Relaxed surfaces of InAlSn4Na2 (P21)

Miller indices refer to the conventional cell with roughly a = 6.5 Å, b = 11.3 Å, c = 6.3 Å, beta = 90.2°. A slab's termination, or an adsorbate's site, needn't be the most stable one. Unless it was free, the lattice is the bulk crystal's, which may come from another functional.

A (011) slab (8 Al, 8 In, 16 Na and 32 Sn atoms), relaxed in r2SCAN with the first 22 atoms held:
64
Lattice="12.9692 0 0 0.0337 12.9132 0 0 0 25.7831" pbc="T T F"
Sn 2.492 10.485 11.232
Sn 8.977 10.485 11.232
Na 5.821 9.297 11.583
Na 12.305 9.297 11.583
Sn 3.959 3.645 11.922
Sn 10.443 3.645 11.922
Sn 0.645 6.505 12.496
Sn 7.13 6.505 12.496
Na 2.584 0.836 12.892
Na 9.068 0.836 12.892
Sn 5.806 12.484 13.356
Sn 12.29 12.484 13.356
In 1.701 4.101 13.668
In 8.185 4.101 13.668
Sn 5.843 2.442 13.806
Sn 12.327 2.442 13.806
Na 3.834 6.779 13.816
Na 10.318 6.779 13.816
Al 1.489 10.821 13.776
Al 7.974 10.821 13.776
Sn 0.575 8.404 14.696
Sn 7.059 8.404 14.696
Na 2.282 3.157 7.077
Sn 5.506 2.487 7.626
Sn 12.124 2.454 7.842
Sn 12.572 5.332 8.222
Sn 5.228 5.435 8.218
Na 3.765 9.686 8.401
Na 10.589 9.76 8.432
In 2.36 5.935 8.725
Al 7.438 0.867 8.784
In 7.048 7.699 8.759
Al 0.951 0.765 9.035
Sn 0.594 11.029 9.037
Sn 7.075 11.014 9.067
Sn 3.579 1.707 9.733
Sn 10.018 1.708 9.705
Na 7.196 3.673 10.429
In 4.842 12.189 10.643
In 11.338 12.22 10.639
Na 0.629 3.412 10.702
Al 11.508 5.909 10.732
Sn 9.239 7.584 10.745
Al 4.937 6.01 10.919
Sn 2.761 7.677 10.929
Sn 3.63 11.802 15.249
Sn 10.128 11.806 15.232
In 10.959 9.121 15.802
In 4.432 9.144 15.874
Al 11.258 2.736 16.31
Al 4.716 2.787 16.276
Sn 9.429 4.847 16.252
Sn 2.904 4.886 16.258
Na 0.343 12.443 16.419
Na 6.571 12.72 16.386
Sn 1.047 2.763 16.698
Sn 7.465 2.851 16.761
Na 12.582 5.838 16.803
Na 6.032 5.909 16.829
Sn 2.273 7.638 17.034
Sn 8.787 7.61 16.977
Sn 3.186 0.828 17.417
Sn 9.596 0.841 17.392
Na 9.276 10.615 18.2
